Relaxed surfaces of La4Co3O9 (Pnma)

Miller indices refer to the conventional cell with roughly a = 5.5 Å, b = 28.5 Å, c = 5.7 Å. A slab's termination, or an adsorbate's site, needn't be the most stable one. Unless it was free, the lattice is the bulk crystal's, which may come from another functional.

A (100) slab with O2H added as an adsorbate (Co24HLa32O74, net moment 1 μB), relaxed in r2SCAN+U with the first 36 atoms held:
131
Lattice="5.6997 0 0 0 28.3974 0 0 0 26.503" pbc="T T F"
O 3.815 2.969 6.719
O 3.814 11.225 6.719
O 4.806 17.482 6.894
O 4.797 25.1 6.89
Co 5.551 2.895 7.708
Co 5.551 11.299 7.708
O 5.044 21.297 7.827
La 3.071 4.828 7.88
La 3.068 9.367 7.88
Co 3.043 17.483 7.879
Co 3.037 25.127 7.89
O 0.337 0.895 8.009
La 2.783 1.297 7.982
La 2.787 12.9 7.981
O 0.339 13.298 8.007
La 5.564 15.627 7.996
La 5.555 26.962 7.991
O 2.264 7.098 8.141
La 0.086 19.178 8.136
La 0.088 23.416 8.134
O 5.303 5.352 8.162
Co 0.325 7.101 8.215
O 5.302 8.85 8.158
O 3.24 15.189 8.17
O 2.458 19.493 8.239
O 2.465 23.115 8.233
O 3.234 27.404 8.176
Co 3.17 21.303 8.365
O 1.53 3.282 8.808
O 1.53 10.915 8.81
O 1.37 17.122 9.061
O 1.353 25.478 9.057
O 4.363 2.888 9.341
O 4.364 11.312 9.342
O 4.184 17.582 9.535
O 4.178 25.03 9.541
Co 2.501 7.096 10.237
O 2.485 0.873 10.53
Co 2.79 3.061 10.536
La 5.544 4.816 10.544
La 5.541 9.378 10.545
Co 2.788 11.132 10.532
O 2.483 13.321 10.527
O 3.482 21.308 10.497
La 0.069 1.351 10.618
O 3.174 5.289 10.559
O 3.172 8.904 10.551
La 0.07 12.843 10.619
La 2.946 15.629 10.601
La 2.94 26.957 10.604
O 5.369 15.13 10.687
Co 0.052 17.33 10.698
O 0.418 23.076 10.743
Co 0.04 25.271 10.695
O 5.356 27.476 10.689
O 0.564 7.095 10.781
La 2.767 19.1 10.766
O 0.415 19.539 10.753
La 2.767 23.504 10.788
Co 5.376 21.311 11.1
O 1.245 3.266 11.742
O 1.241 10.928 11.736
O 1.588 17.138 11.942
O 1.521 25.489 12.009
O 4.119 2.915 12.067
O 4.117 11.275 12.059
O 4.396 25.113 12.196
O 4.46 17.496 12.268
Co 0.332 7.095 12.894
La 2.939 4.883 13.225
O 5.293 8.866 13.243
La 2.936 9.31 13.227
O 5.125 21.319 13.193
O 0.327 0.903 13.335
Co 5.656 3.102 13.314
O 5.3 5.321 13.255
Co 5.651 11.086 13.307
O 0.332 13.281 13.323
La 2.758 1.398 13.401
La 2.754 12.786 13.399
La 5.63 15.575 13.382
La 5.606 27.006 13.372
O 2.224 7.093 13.492
O 3.217 15.093 13.473
Co 2.911 17.287 13.47
La 0.156 19.051 13.463
O 2.524 19.519 13.477
O 2.52 23.128 13.457
La 0.136 23.583 13.492
Co 2.892 25.325 13.462
O 3.211 27.504 13.474
Co 3.204 21.327 13.784
O 1.536 3.35 14.469
O 1.522 10.819 14.459
O 1.331 17.102 14.653
O 1.357 25.494 14.795
O 4.337 11.284 14.943
O 4.28 25.131 14.946
O 4.357 2.906 14.968
O 4.165 17.501 15.193
Co 2.538 7.101 15.627
O 2.491 0.939 15.841
O 3.254 5.29 15.754
O 3.246 8.911 15.758
O 2.46 13.221 15.825
La 5.627 4.979 15.861
La 5.617 9.225 15.864
O 0.391 19.553 15.859
Co 5.403 21.319 15.895
O 3.458 21.353 15.874
O 0.477 23.036 15.857
La 0.178 1.426 16.017
La 0.138 12.785 16.003
O 5.364 15.117 15.993
La 2.914 15.517 16.018
O 5.394 27.463 15.987
Co 2.687 3.293 16.123
Co 2.661 10.923 16.117
La 2.638 19.058 16.119
La 2.716 23.622 16.15
La 2.995 27.094 16.079
O 0.663 7.098 16.167
Co 0.151 17.123 16.289
Co 0.115 25.55 16.35
O 0.928 3.277 17.101
O 0.898 10.923 17.099
O 1.895 17.199 17.271
O 1.723 25.473 17.351
O 4.358 25.096 17.569
H 2.896 25.84 18.436
O 3.874 26.086 18.508

A (100) slab with O2H added as an adsorbate (Co24HLa32O74, net moment 1 μB), relaxed in r2SCAN+U with the first 36 atoms held:
131
Lattice="5.6997 0 0 0 28.3974 0 0 0 26.503" pbc="T T F"
O 3.815 2.969 6.719
O 3.814 11.225 6.719
O 4.806 17.482 6.894
O 4.797 25.1 6.89
Co 5.551 2.895 7.708
Co 5.551 11.299 7.708
O 5.044 21.297 7.827
La 3.071 4.828 7.88
La 3.068 9.367 7.88
Co 3.043 17.483 7.879
Co 3.037 25.127 7.89
O 0.337 0.895 8.009
La 2.783 1.297 7.982
La 2.787 12.9 7.981
O 0.339 13.298 8.007
La 5.564 15.627 7.996
La 5.555 26.962 7.991
O 2.264 7.098 8.141
La 0.086 19.178 8.136
La 0.088 23.416 8.134
O 5.303 5.352 8.162
Co 0.325 7.101 8.215
O 5.302 8.85 8.158
O 3.24 15.189 8.17
O 2.458 19.493 8.239
O 2.465 23.115 8.233
O 3.234 27.404 8.176
Co 3.17 21.303 8.365
O 1.53 3.282 8.808
O 1.53 10.915 8.81
O 1.37 17.122 9.061
O 1.353 25.478 9.057
O 4.363 2.888 9.341
O 4.364 11.312 9.342
O 4.184 17.582 9.535
O 4.178 25.03 9.541
Co 2.503 7.096 10.239
O 2.491 0.872 10.521
Co 2.793 3.055 10.54
La 5.55 4.817 10.54
La 5.543 9.379 10.545
Co 2.789 11.134 10.532
O 2.484 13.323 10.525
O 3.477 21.31 10.485
La 0.071 1.347 10.623
O 3.177 5.288 10.561
O 3.173 8.905 10.551
La 0.07 12.845 10.619
La 2.946 15.631 10.602
La 2.941 26.972 10.607
O 5.37 15.134 10.687
Co 0.051 17.334 10.696
O 0.412 19.551 10.745
O 0.389 23.1 10.736
La 2.747 23.495 10.747
Co 0.03 25.284 10.701
O 5.368 27.454 10.671
O 0.565 7.097 10.776
La 2.766 19.101 10.768
Co 5.367 21.32 11.097
O 1.24 3.265 11.729
O 1.242 10.933 11.734
O 1.589 17.151 11.938
O 1.516 25.472 12.015
O 4.115 2.898 12.078
O 4.118 11.279 12.059
O 4.34 25.132 12.21
O 4.459 17.508 12.265
Co 0.337 7.096 12.892
La 2.949 4.878 13.219
O 5.315 5.314 13.247
O 5.298 8.868 13.24
La 2.939 9.313 13.224
O 5.124 21.328 13.179
O 0.346 0.904 13.308
Co 5.669 3.097 13.31
Co 5.653 11.092 13.306
O 0.333 13.288 13.322
La 2.784 1.372 13.427
La 2.756 12.792 13.399
La 5.629 15.581 13.382
O 2.559 23.178 13.376
Co 2.919 25.307 13.446
La 5.663 27.023 13.438
O 3.2 27.429 13.403
O 2.232 7.094 13.479
O 3.217 15.101 13.464
Co 2.91 17.297 13.466
La 0.153 19.06 13.461
O 2.517 19.553 13.472
La 0.151 23.566 13.521
Co 3.204 21.366 13.796
O 1.561 3.331 14.457
O 1.527 10.825 14.456
O 1.332 17.113 14.645
O 1.516 25.488 14.72
O 4.342 11.292 14.944
O 4.296 25.091 14.902
O 4.376 2.902 14.973
O 4.161 17.512 15.181
Co 2.547 7.107 15.614
O 3.27 5.3 15.736
O 2.5 0.907 15.823
O 3.252 8.917 15.752
O 2.461 13.232 15.82
O 0.518 22.996 15.816
La 5.645 4.983 15.855
La 5.622 9.233 15.861
O 0.379 19.538 15.867
Co 5.397 21.308 15.906
O 3.457 21.363 15.862
O 5.391 27.525 15.85
La 0.205 1.426 16.028
La 0.141 12.796 16.003
O 5.365 15.131 15.985
La 2.915 15.529 16.015
Co 2.708 3.315 16.12
Co 2.664 10.929 16.114
La 2.64 19.07 16.114
O 0.672 7.105 16.151
La 3.035 27.058 16.155
Co 0.152 17.146 16.283
La 2.723 23.664 16.269
Co 0.097 25.525 16.384
O 0.967 3.309 17.1
O 0.903 10.932 17.096
O 1.901 17.211 17.265
O 1.744 25.446 17.377
O 4.308 25.077 17.635
H 2.859 25.865 18.488
O 3.833 26.13 18.527

A (100) slab with O2H added as an adsorbate (Co24HLa32O74, net moment 1 μB), relaxed in r2SCAN+U with the first 36 atoms held:
131
Lattice="5.6997 0 0 0 28.3974 0 0 0 26.503" pbc="T T F"
O 3.815 2.969 6.719
O 3.814 11.225 6.719
O 4.806 17.482 6.894
O 4.797 25.1 6.89
Co 5.551 2.895 7.708
Co 5.551 11.299 7.708
O 5.044 21.297 7.827
La 3.071 4.828 7.88
La 3.068 9.367 7.88
Co 3.043 17.483 7.879
Co 3.037 25.127 7.89
O 0.337 0.895 8.009
La 2.783 1.297 7.982
La 2.787 12.9 7.981
O 0.339 13.298 8.007
La 5.564 15.627 7.996
La 5.555 26.962 7.991
O 2.264 7.098 8.141
La 0.086 19.178 8.136
La 0.088 23.416 8.134
O 5.303 5.352 8.162
Co 0.325 7.101 8.215
O 5.302 8.85 8.158
O 3.24 15.189 8.17
O 2.458 19.493 8.239
O 2.465 23.115 8.233
O 3.234 27.404 8.176
Co 3.17 21.303 8.365
O 1.53 3.282 8.808
O 1.53 10.915 8.81
O 1.37 17.122 9.061
O 1.353 25.478 9.057
O 4.363 2.888 9.341
O 4.364 11.312 9.342
O 4.184 17.582 9.535
O 4.178 25.03 9.541
Co 2.499 7.097 10.238
O 2.487 0.874 10.533
Co 2.789 3.063 10.537
La 5.542 4.821 10.542
La 5.54 9.377 10.546
Co 2.788 11.13 10.532
O 2.483 13.321 10.526
O 3.484 21.303 10.496
La 0.072 1.357 10.618
O 3.175 5.292 10.556
O 3.171 8.905 10.551
La 0.07 12.84 10.618
La 2.946 15.627 10.602
La 2.942 26.961 10.603
O 5.369 15.128 10.684
Co 0.05 17.321 10.695
Co 0.045 25.281 10.695
O 5.356 27.478 10.674
O 0.562 7.099 10.783
La 2.767 19.095 10.766
O 0.413 19.534 10.754
O 0.414 23.068 10.755
La 2.774 23.506 10.783
Co 5.372 21.301 11.1
O 1.243 3.283 11.738
O 1.242 10.928 11.738
O 1.584 17.138 11.943
O 1.538 25.477 11.998
O 4.11 2.915 12.07
O 4.116 11.275 12.059
O 4.427 25.123 12.222
O 4.452 17.486 12.26
Co 0.328 7.095 12.897
La 2.934 4.878 13.228
O 5.29 8.867 13.245
La 2.933 9.308 13.228
O 5.126 21.301 13.211
O 0.332 0.924 13.294
Co 5.654 3.112 13.306
O 5.297 5.32 13.258
Co 5.648 11.084 13.308
O 0.329 13.279 13.323
La 2.762 1.392 13.412
La 2.752 12.782 13.401
La 5.626 15.566 13.383
O 2.535 23.127 13.404
La 0.171 23.561 13.443
La 5.62 27.039 13.373
O 2.222 7.093 13.49
O 3.215 15.089 13.472
Co 2.908 17.282 13.47
La 0.155 19.031 13.452
O 2.521 19.52 13.48
Co 2.911 25.313 13.469
O 3.187 27.477 13.492
Co 3.196 21.335 13.783
O 1.531 3.337 14.469
O 1.519 10.82 14.462
O 1.328 17.093 14.651
O 1.345 25.488 14.786
O 4.333 11.285 14.945
O 4.339 2.907 14.961
O 4.239 25.042 15.04
O 4.156 17.501 15.186
Co 2.53 7.102 15.625
O 3.245 5.292 15.753
O 3.242 8.91 15.758
O 2.456 13.223 15.826
Co 5.382 21.294 15.814
O 0.523 22.978 15.802
O 5.325 27.519 15.818
O 2.476 0.914 15.852
La 5.618 4.978 15.866
La 5.612 9.226 15.866
O 0.374 19.529 15.857
O 3.44 21.373 15.879
La 0.158 1.422 16.001
La 0.134 12.785 16.006
O 5.358 15.12 15.994
La 2.911 15.517 16.02
Co 2.672 3.301 16.13
Co 2.657 10.922 16.119
La 2.631 19.057 16.113
La 2.964 27.08 16.092
O 0.655 7.1 16.163
La 2.672 23.607 16.241
Co 0.057 25.442 16.198
Co 0.146 17.136 16.286
O 0.92 3.289 17.103
O 0.894 10.926 17.102
O 1.895 17.208 17.269
O 1.514 25.483 17.338
O 4.436 25.233 17.543
H 0.217 25.573 18.645
O 4.946 25.638 18.834

A (100) slab with O2H added as an adsorbate (Co24HLa32O74, net moment 1 μB), relaxed in r2SCAN+U with the first 36 atoms held:
131
Lattice="5.6997 0 0 0 28.3974 0 0 0 26.503" pbc="T T F"
O 3.815 2.969 6.719
O 3.814 11.225 6.719
O 4.806 17.482 6.894
O 4.797 25.1 6.89
Co 5.551 2.895 7.708
Co 5.551 11.299 7.708
O 5.044 21.297 7.827
La 3.071 4.828 7.88
La 3.068 9.367 7.88
Co 3.043 17.483 7.879
Co 3.037 25.127 7.89
O 0.337 0.895 8.009
La 2.783 1.297 7.982
La 2.787 12.9 7.981
O 0.339 13.298 8.007
La 5.564 15.627 7.996
La 5.555 26.962 7.991
O 2.264 7.098 8.141
La 0.086 19.178 8.136
La 0.088 23.416 8.134
O 5.303 5.352 8.162
Co 0.325 7.101 8.215
O 5.302 8.85 8.158
O 3.24 15.189 8.17
O 2.458 19.493 8.239
O 2.465 23.115 8.233
O 3.234 27.404 8.176
Co 3.17 21.303 8.365
O 1.53 3.282 8.808
O 1.53 10.915 8.81
O 1.37 17.122 9.061
O 1.353 25.478 9.057
O 4.363 2.888 9.341
O 4.364 11.312 9.342
O 4.184 17.582 9.535
O 4.178 25.03 9.541
Co 2.499 7.096 10.237
O 2.486 0.875 10.53
Co 2.79 3.06 10.536
La 5.543 4.816 10.544
La 5.539 9.377 10.547
Co 2.787 11.131 10.532
O 2.482 13.321 10.525
O 3.482 21.306 10.498
La 0.07 1.351 10.617
O 3.173 5.289 10.558
O 3.171 8.903 10.55
La 0.069 12.842 10.62
La 2.945 15.629 10.602
La 2.946 26.96 10.605
O 5.368 15.13 10.686
Co 0.05 17.328 10.697
O 0.42 23.072 10.743
Co 0.047 25.275 10.692
O 5.363 27.475 10.681
O 0.561 7.095 10.781
La 2.766 19.099 10.768
O 0.412 19.539 10.755
La 2.771 23.507 10.786
Co 5.373 21.31 11.103
O 1.244 3.27 11.741
O 1.24 10.928 11.736
O 1.585 17.138 11.941
O 1.538 25.482 11.996
O 4.117 2.913 12.067
O 4.114 11.275 12.059
O 4.416 25.11 12.204
O 4.454 17.493 12.266
Co 0.328 7.092 12.896
La 2.934 4.879 13.226
O 5.29 8.864 13.243
La 2.933 9.308 13.229
O 5.121 21.319 13.201
O 0.333 0.905 13.331
Co 5.655 3.101 13.312
O 5.296 5.318 13.256
Co 5.648 11.085 13.307
O 0.328 13.281 13.322
La 2.762 1.392 13.405
La 2.751 12.785 13.402
La 5.625 15.572 13.383
La 5.628 27.007 13.377
O 2.221 7.091 13.49
O 3.212 15.093 13.473
Co 2.906 17.288 13.471
La 0.151 19.048 13.459
O 2.521 19.52 13.475
O 2.524 23.133 13.462
La 0.152 23.584 13.479
Co 2.914 25.328 13.464
O 3.229 27.5 13.465
Co 3.197 21.331 13.785
O 1.531 3.347 14.469
O 1.519 10.819 14.459
O 1.323 17.104 14.651
O 1.409 25.521 14.791
O 4.332 11.281 14.943
O 4.344 2.899 14.965
O 4.332 25.095 14.974
O 4.154 17.503 15.194
Co 2.531 7.098 15.626
O 2.476 0.917 15.838
O 3.247 5.287 15.755
O 3.241 8.907 15.757
O 2.454 13.223 15.825
O 0.452 23.031 15.847
La 5.619 4.974 15.863
La 5.613 9.223 15.864
O 0.375 19.56 15.853
Co 5.367 21.318 15.864
O 3.423 21.369 15.879
O 5.358 27.463 15.945
La 0.157 1.415 16.01
La 0.133 12.784 16.005
O 5.355 15.116 15.99
La 2.907 15.518 16.019
Co 2.674 3.292 16.124
Co 2.656 10.919 16.117
La 2.622 19.06 16.12
La 2.944 27.074 16.08
O 0.655 7.094 16.162
La 2.654 23.622 16.163
Co 0.139 17.124 16.288
Co 0.03 25.532 16.345
O 0.915 3.267 17.097
O 0.893 10.922 17.099
O 1.883 17.204 17.27
O 1.472 25.395 17.405
O 4.13 25.219 17.554
H 2.685 25.884 18.519
O 3.628 26.206 18.5

A (100) slab with OH added as an adsorbate (Co24HLa32O73, net moment 3 μB), relaxed in r2SCAN+U with the first 36 atoms held:
130
Lattice="5.6997 0 0 0 28.3974 0 0 0 26.503" pbc="T T F"
O 3.815 2.969 6.719
O 3.814 11.225 6.719
O 4.806 17.482 6.894
O 4.797 25.1 6.89
Co 5.551 2.895 7.708
Co 5.551 11.299 7.708
O 5.044 21.297 7.827
La 3.071 4.828 7.88
La 3.068 9.367 7.88
Co 3.043 17.483 7.879
Co 3.037 25.127 7.89
O 0.337 0.895 8.009
La 2.783 1.297 7.982
La 2.787 12.9 7.981
O 0.339 13.298 8.007
La 5.564 15.627 7.996
La 5.555 26.962 7.991
O 2.264 7.098 8.141
La 0.086 19.178 8.136
La 0.088 23.416 8.134
O 5.303 5.352 8.162
Co 0.325 7.101 8.215
O 5.302 8.85 8.158
O 3.24 15.189 8.17
O 2.458 19.493 8.239
O 2.465 23.115 8.233
O 3.234 27.404 8.176
Co 3.17 21.303 8.365
O 1.53 3.282 8.808
O 1.53 10.915 8.81
O 1.37 17.122 9.061
O 1.353 25.478 9.057
O 4.363 2.888 9.341
O 4.364 11.312 9.342
O 4.184 17.582 9.535
O 4.178 25.03 9.541
Co 2.495 7.096 10.232
O 2.49 0.887 10.531
Co 2.792 3.088 10.518
La 5.541 4.812 10.545
O 3.184 5.3 10.529
Co 2.786 11.122 10.535
O 2.48 13.313 10.531
O 3.481 21.307 10.506
La 0.067 1.359 10.618
O 3.169 8.902 10.554
La 5.536 9.365 10.55
La 0.069 12.831 10.621
La 2.946 15.621 10.604
La 2.94 26.975 10.591
O 5.368 15.12 10.689
Co 0.049 17.319 10.699
Co 0.045 25.293 10.703
O 5.357 27.474 10.667
O 0.564 7.091 10.797
La 2.765 19.094 10.771
O 0.409 19.538 10.765
O 0.412 23.077 10.77
La 2.766 23.514 10.785
Co 5.369 21.308 11.12
O 1.237 10.917 11.741
O 1.293 3.299 11.776
O 1.587 17.13 11.941
O 4.155 2.946 11.998
O 1.581 25.484 11.95
O 4.11 11.258 12.066
O 4.456 17.471 12.27
O 4.45 25.148 12.28
Co 0.325 7.064 12.915
O 0.333 0.931 13.211
La 2.946 4.863 13.246
La 2.927 9.28 13.234
O 5.129 21.319 13.23
La 2.738 1.44 13.336
Co 5.66 3.119 13.289
O 5.301 5.304 13.291
O 5.285 8.841 13.254
Co 5.642 11.055 13.312
O 0.318 13.253 13.337
La 2.745 12.759 13.408
La 5.622 15.55 13.385
La 5.619 27.079 13.391
O 2.216 7.075 13.525
O 3.206 15.073 13.477
Co 2.907 17.272 13.474
La 0.155 19.033 13.457
O 2.529 19.507 13.462
O 2.531 23.137 13.472
La 0.161 23.601 13.464
Co 2.903 25.364 13.486
O 3.194 27.541 13.509
Co 3.193 21.321 13.787
O 1.516 3.308 14.536
O 1.513 10.787 14.465
O 1.319 17.088 14.651
O 1.317 25.548 14.666
O 4.276 2.897 14.77
O 4.317 11.224 14.957
O 4.155 17.483 15.203
O 4.146 25.199 15.237
Co 2.478 7.013 15.639
O 3.146 5.151 15.718
O 3.216 8.828 15.773
O 2.443 13.201 15.824
O 0.391 19.576 15.833
Co 5.362 21.326 15.786
O 0.395 23.075 15.844
O 2.479 1.143 15.854
La 5.593 9.167 15.862
O 3.421 21.335 15.876
Co 2.743 3.153 15.981
La 5.563 4.898 16.018
La 0.129 12.742 16.001
O 5.349 15.081 15.984
La 2.902 15.494 16.016
La 2.89 27.193 16.015
O 5.375 27.595 15.995
La 0.071 1.534 16.14
Co 2.643 10.853 16.125
La 2.619 19.045 16.121
La 2.616 23.627 16.136
O 0.601 7.025 16.21
Co 0.137 17.084 16.289
Co 0.138 25.591 16.302
O 1.22 3.31 17.087
O 0.88 10.871 17.097
O 1.87 17.177 17.272
O 1.878 25.52 17.277
O 4.083 3.045 17.353
H 3.62 3.162 18.187

A (100) slab with OH added as an adsorbate (Co24HLa32O73, net moment 1 μB), relaxed in r2SCAN+U with the first 36 atoms held:
130
Lattice="5.6997 0 0 0 28.3974 0 0 0 26.503" pbc="T T F"
O 3.815 2.969 6.719
O 3.814 11.225 6.719
O 4.806 17.482 6.894
O 4.797 25.1 6.89
Co 5.551 2.895 7.708
Co 5.551 11.299 7.708
O 5.044 21.297 7.827
La 3.071 4.828 7.88
La 3.068 9.367 7.88
Co 3.043 17.483 7.879
Co 3.037 25.127 7.89
O 0.337 0.895 8.009
La 2.783 1.297 7.982
La 2.787 12.9 7.981
O 0.339 13.298 8.007
La 5.564 15.627 7.996
La 5.555 26.962 7.991
O 2.264 7.098 8.141
La 0.086 19.178 8.136
La 0.088 23.416 8.134
O 5.303 5.352 8.162
Co 0.325 7.101 8.215
O 5.302 8.85 8.158
O 3.24 15.189 8.17
O 2.458 19.493 8.239
O 2.465 23.115 8.233
O 3.234 27.404 8.176
Co 3.17 21.303 8.365
O 1.53 3.282 8.808
O 1.53 10.915 8.81
O 1.37 17.122 9.061
O 1.353 25.478 9.057
O 4.363 2.888 9.341
O 4.364 11.312 9.342
O 4.184 17.582 9.535
O 4.178 25.03 9.541
Co 2.499 7.097 10.232
O 2.485 0.888 10.53
Co 2.799 3.075 10.527
La 5.549 4.808 10.546
O 3.186 5.3 10.547
La 5.539 9.37 10.545
Co 2.787 11.127 10.531
O 2.481 13.316 10.528
O 3.479 21.302 10.506
La 0.069 1.359 10.625
O 3.17 8.905 10.551
La 0.069 12.835 10.617
La 2.945 15.623 10.602
La 2.94 26.974 10.6
O 5.367 15.122 10.683
Co 0.049 17.318 10.696
Co 0.045 25.285 10.701
O 5.361 27.477 10.682
O 0.563 7.093 10.779
La 2.764 19.093 10.77
O 0.408 19.533 10.763
O 0.409 23.07 10.76
La 2.764 23.511 10.783
Co 5.368 21.303 11.115
O 1.241 10.92 11.739
O 1.299 3.294 11.788
O 1.581 17.124 11.943
O 1.577 25.474 11.947
O 4.163 2.939 12.011
O 4.113 11.268 12.059
O 4.452 17.469 12.264
O 4.448 25.132 12.271
Co 0.332 7.08 12.898
La 2.967 4.877 13.224
O 5.287 8.852 13.246
La 2.929 9.298 13.223
O 5.127 21.305 13.227
O 0.325 0.938 13.255
Co 5.674 3.119 13.303
O 5.306 5.317 13.263
Co 5.644 11.068 13.306
O 0.323 13.263 13.329
La 2.745 1.422 13.374
La 2.746 12.767 13.402
La 5.622 15.555 13.383
La 5.618 27.068 13.385
O 2.223 7.087 13.497
O 3.208 15.074 13.477
Co 2.905 17.269 13.471
La 0.154 19.025 13.454
O 2.524 19.497 13.457
O 2.524 23.119 13.461
La 0.153 23.59 13.463
Co 2.901 25.344 13.479
O 3.206 27.523 13.469
Co 3.191 21.309 13.777
O 1.51 10.801 14.462
O 1.531 3.349 14.55
O 1.324 17.082 14.654
O 1.314 25.536 14.664
O 4.302 2.924 14.789
O 4.321 11.249 14.944
O 4.156 17.478 15.196
O 4.146 25.143 15.214
Co 2.485 7.073 15.614
O 3.197 5.257 15.73
O 2.373 0.995 15.788
O 3.22 8.875 15.764
O 2.45 13.197 15.83
O 0.386 19.55 15.838
Co 5.361 21.302 15.78
O 0.391 23.047 15.836
La 5.595 9.195 15.855
O 3.422 21.31 15.868
La 5.56 4.937 15.998
La 0.127 12.756 16
O 5.352 15.088 15.989
La 2.903 15.493 16.018
La 2.873 27.137 16.02
O 5.327 27.557 16.002
La 0.048 1.487 16.105
Co 2.704 3.265 16.102
Co 2.643 10.889 16.12
La 2.62 19.033 16.12
La 2.609 23.59 16.134
O 0.616 7.052 16.191
Co 0.138 17.092 16.289
Co 0.121 25.549 16.297
O 1.097 3.325 17.133
O 0.876 10.888 17.098
O 1.875 17.169 17.277
O 1.847 25.454 17.286
O 4.076 2.997 17.425
H 3.747 3.076 18.324

A (100) slab with OH added as an adsorbate (Co24HLa32O73, net moment 1 μB), relaxed in r2SCAN+U with the first 36 atoms held:
130
Lattice="5.6997 0 0 0 28.3974 0 0 0 26.503" pbc="T T F"
O 3.815 2.969 6.719
O 3.814 11.225 6.719
O 4.806 17.482 6.894
O 4.797 25.1 6.89
Co 5.551 2.895 7.708
Co 5.551 11.299 7.708
O 5.044 21.297 7.827
La 3.071 4.828 7.88
La 3.068 9.367 7.88
Co 3.043 17.483 7.879
Co 3.037 25.127 7.89
O 0.337 0.895 8.009
La 2.783 1.297 7.982
La 2.787 12.9 7.981
O 0.339 13.298 8.007
La 5.564 15.627 7.996
La 5.555 26.962 7.991
O 2.264 7.098 8.141
La 0.086 19.178 8.136
La 0.088 23.416 8.134
O 5.303 5.352 8.162
Co 0.325 7.101 8.215
O 5.302 8.85 8.158
O 3.24 15.189 8.17
O 2.458 19.493 8.239
O 2.465 23.115 8.233
O 3.234 27.404 8.176
Co 3.17 21.303 8.365
O 1.53 3.282 8.808
O 1.53 10.915 8.81
O 1.37 17.122 9.061
O 1.353 25.478 9.057
O 4.363 2.888 9.341
O 4.364 11.312 9.342
O 4.184 17.582 9.535
O 4.178 25.03 9.541
Co 2.498 7.09 10.235
O 2.507 0.909 10.524
Co 2.813 3.083 10.539
La 5.555 4.816 10.535
O 3.177 5.279 10.533
O 3.165 8.9 10.543
La 5.532 9.369 10.546
Co 2.782 11.126 10.528
O 2.479 13.314 10.527
O 3.479 21.302 10.506
La 0.091 1.35 10.595
La 0.067 12.836 10.617
La 2.944 15.623 10.601
La 2.954 26.976 10.608
O 5.365 15.121 10.678
Co 0.047 17.316 10.695
Co 0.05 25.293 10.699
O 5.378 27.482 10.663
O 0.555 7.091 10.767
La 2.762 19.091 10.77
O 0.406 19.533 10.763
O 0.407 23.071 10.76
La 2.762 23.51 10.78
Co 5.367 21.303 11.118
O 1.236 10.916 11.739
O 1.31 3.288 11.799
O 1.577 17.122 11.942
O 1.589 25.481 11.938
O 4.224 2.956 12.031
O 4.107 11.262 12.053
O 4.446 17.464 12.262
O 4.464 25.164 12.276
Co 0.305 7.059 12.889
O 0.274 1.007 13.201
O 5.311 5.257 13.186
O 5.268 8.832 13.242
La 2.913 9.302 13.219
O 5.125 21.304 13.231
Co 5.662 3.119 13.301
La 2.932 4.892 13.275
Co 5.632 11.069 13.303
O 0.316 13.262 13.319
La 2.75 1.41 13.412
La 2.738 12.766 13.4
La 5.615 15.552 13.384
La 0.15 19.02 13.45
O 2.524 23.12 13.444
La 5.617 27.092 13.403
O 3.213 27.525 13.434
O 2.196 7.096 13.461
O 3.201 15.07 13.476
Co 2.9 17.266 13.47
O 2.519 19.494 13.45
La 0.149 23.598 13.455
Co 2.903 25.342 13.475
Co 3.183 21.308 13.767
O 1.379 3.366 14.494
O 1.493 10.803 14.46
O 1.318 17.079 14.653
O 1.305 25.543 14.651
O 4.296 2.91 14.753
O 4.309 11.254 14.933
O 4.148 17.473 15.194
O 4.14 25.124 15.201
Co 2.462 7.094 15.606
O 2.316 0.91 15.699
O 3.225 5.318 15.656
Co 5.353 21.296 15.749
O 3.202 8.891 15.758
O 2.439 13.193 15.83
O 0.38 19.545 15.832
O 0.388 23.039 15.819
La 5.579 9.186 15.851
O 3.413 21.304 15.857
La 0.114 12.751 15.999
O 5.343 15.085 15.986
La 2.894 15.49 16.018
La 2.873 27.118 16.032
O 5.303 27.541 15.99
La 5.525 4.911 16.113
Co 2.629 10.891 16.117
La 2.613 19.03 16.118
La 2.602 23.577 16.132
La 0.043 1.511 16.186
Co 2.707 3.288 16.152
O 0.603 7.048 16.192
Co 0.13 17.09 16.287
Co 0.111 25.542 16.289
O 0.858 10.884 17.094
O 1.055 3.316 17.166
O 1.866 17.166 17.275
O 1.827 25.428 17.286
O 4.121 2.908 17.501
H 3.825 3.018 18.407
